Relaxed structures: Fm-3m CaS(100) on P63/mmc TlInS2(10-12)

4 cells of CaS(100) on 1 of TlInS2(10-12), with [011] along [1-210]; the film is strained by +1.3% and −4.4% in the plane and +0.7% along its normal. The learned potential PET-MAD placed the film on the substrate, for up to three pairs of terminations. DFT then relaxed up to 6 Å on each side of the interface, with the rest of the substrate held and the rest of the film rigid, and the same atoms of each slab alone.

The interface (28 Ca, 16 In, 60 S and 16 Tl atoms), relaxed in r2SCAN+rVV10:
120
Lattice="3.8422 0 0 0 16.2884 0 0 0 57.6" pbc="T T F"
S 1.919 15.343 7.006
Tl 1.917 1.991 7.665
S 3.84 4.987 8.043
In 3.84 15.024 8.592
In 1.92 6.437 8.773
S 0.002 8.372 8.946
Tl 1.927 10.69 8.922
S 3.838 0.899 9.991
S 1.92 14.011 10.215
Tl 3.841 3.782 10.995
S 1.92 6.323 11.307
In 0.001 8.123 11.592
In 1.921 16.258 11.615
S 1.922 9.875 11.939
Tl 0.004 12.487 12.064
S 1.921 2.212 13.031
S 0 15.411 13.199
Tl 1.921 5.192 14.127
S 0 7.72 14.211
In 0 1.347 14.633
In 1.921 9.491 14.633
S 0 11.262 15.056
Tl 1.921 13.79 15.14
S 0 3.571 16.068
S 1.921 0.482 16.236
Tl 0 6.552 17.164
S 1.921 9.08 17.248
In 1.921 2.706 17.67
In 0 10.851 17.67
S 1.921 12.622 18.093
Tl 0 15.149 18.177
S 1.921 4.93 19.105
S 0 1.842 19.273
Tl 1.921 7.911 20.201
S 0 10.439 20.285
In 0 4.066 20.707
In 1.921 12.21 20.707
S 0 13.981 21.13
Tl 1.921 0.22 21.214
S 0 6.29 22.142
S 1.921 3.201 22.31
Tl 0 9.271 23.238
S 1.921 11.799 23.322
In 1.921 5.425 23.744
In 0 13.569 23.744
S 1.921 15.341 24.167
Tl 0 1.58 24.251
S 1.921 7.649 25.179
S 0 4.561 25.347
Tl 1.98 10.665 26.305
S 3.786 13.213 26.483
In 0.056 6.797 26.716
In 1.786 14.955 26.753
Tl 1.779 2.819 27.413
S 3.598 0.231 27.599
S 0.091 9.127 27.984
S 2.033 5.873 28.294
In 2.439 8.033 29.606
Tl 3.308 12.27 30.089
S 1.397 14.533 30.345
In 3.379 0.07 30.372
S 1.5 1.826 30.45
Tl 3.695 4.394 30.455
S 0.637 7.95 31.194
S 3.058 12.141 33.216
S 3.149 16.286 33.233
Ca 1.193 2.08 33.328
Ca 1.194 14.204 33.252
S 3.04 4.154 33.385
Ca 1.051 10.041 33.453
Ca 1.06 6.251 33.553
S 2.933 8.16 33.809
S 1.142 2.023 36.218
Ca 3.049 12.222 36.227
S 1.143 14.263 36.182
Ca 3.071 16.285 36.208
Ca 3.048 4.079 36.276
S 1.114 10.237 36.326
S 1.113 6.082 36.366
Ca 3.033 8.164 36.419
S 3.049 0.007 39.141
Ca 1.127 2.043 39.141
S 3.049 4.079 39.141
Ca 1.127 6.115 39.141
S 3.049 8.152 39.141
Ca 1.127 10.188 39.141
S 3.049 12.224 39.141
Ca 1.127 14.26 39.141
Ca 3.049 0.007 42.003
S 1.127 2.043 42.003
Ca 3.049 4.079 42.003
S 1.127 6.115 42.003
Ca 3.049 8.152 42.003
S 1.127 10.188 42.003
Ca 3.049 12.224 42.003
S 1.127 14.26 42.003
S 3.049 0.007 44.865
Ca 1.127 2.043 44.865
S 3.049 4.079 44.865
Ca 1.127 6.115 44.865
S 3.049 8.152 44.865
Ca 1.127 10.188 44.865
S 3.049 12.224 44.865
Ca 1.127 14.26 44.865
Ca 3.05 0.006 47.734
S 1.128 2.042 47.698
Ca 3.05 4.078 47.734
S 1.128 6.114 47.698
Ca 3.05 8.15 47.734
S 1.128 10.187 47.698
Ca 3.05 12.222 47.734
S 1.128 14.259 47.698
Ca 1.131 2.04 50.505
Ca 1.131 6.112 50.505
Ca 1.131 10.185 50.505
Ca 1.131 14.257 50.505
S 3.052 0.005 50.589
S 3.052 4.077 50.589
S 3.052 8.149 50.589
S 3.052 12.221 50.589

The strained slab of Fm-3m CaS(100) alone (28 Ca and 28 S atoms), relaxed in r2SCAN+rVV10:
56
Lattice="3.8422 0 0 0 16.2884 0 0 0 30.24" pbc="T T F"
S 3.049 0.011 6.533
S 3.049 4.082 6.533
S 3.049 8.155 6.532
S 3.049 12.227 6.532
Ca 1.128 2.046 6.628
Ca 1.127 6.118 6.628
Ca 1.129 10.19 6.628
Ca 1.128 14.263 6.628
Ca 3.048 0.011 9.397
S 1.127 2.047 9.419
Ca 3.048 4.083 9.397
S 1.127 6.12 9.419
Ca 3.048 8.155 9.397
S 1.127 10.191 9.419
Ca 3.048 12.227 9.396
S 1.127 14.264 9.419
S 3.047 0.013 12.259
Ca 1.126 2.049 12.259
S 3.047 4.085 12.259
Ca 1.126 6.121 12.259
S 3.047 8.157 12.259
Ca 1.126 10.193 12.259
S 3.047 12.229 12.259
Ca 1.126 14.265 12.259
Ca 3.047 0.013 15.121
S 1.126 2.049 15.121
Ca 3.047 4.085 15.121
S 1.126 6.121 15.121
Ca 3.047 8.157 15.121
S 1.126 10.193 15.121
Ca 3.047 12.229 15.121
S 1.126 14.265 15.121
S 3.047 0.013 17.983
Ca 1.126 2.049 17.983
S 3.047 4.085 17.983
Ca 1.126 6.121 17.983
S 3.047 8.157 17.983
Ca 1.126 10.193 17.983
S 3.047 12.229 17.983
Ca 1.126 14.265 17.983
S 1.126 2.048 20.816
S 1.126 6.12 20.816
S 1.126 10.192 20.816
S 1.126 14.264 20.816
Ca 3.048 0.011 20.852
Ca 3.048 4.083 20.852
Ca 3.048 8.155 20.852
Ca 3.048 12.227 20.852
Ca 1.129 2.046 23.623
Ca 1.129 6.118 23.623
Ca 1.129 10.19 23.623
Ca 1.129 14.262 23.623
S 3.05 0.01 23.707
S 3.05 4.082 23.707
S 3.05 8.155 23.707
S 3.05 12.227 23.707
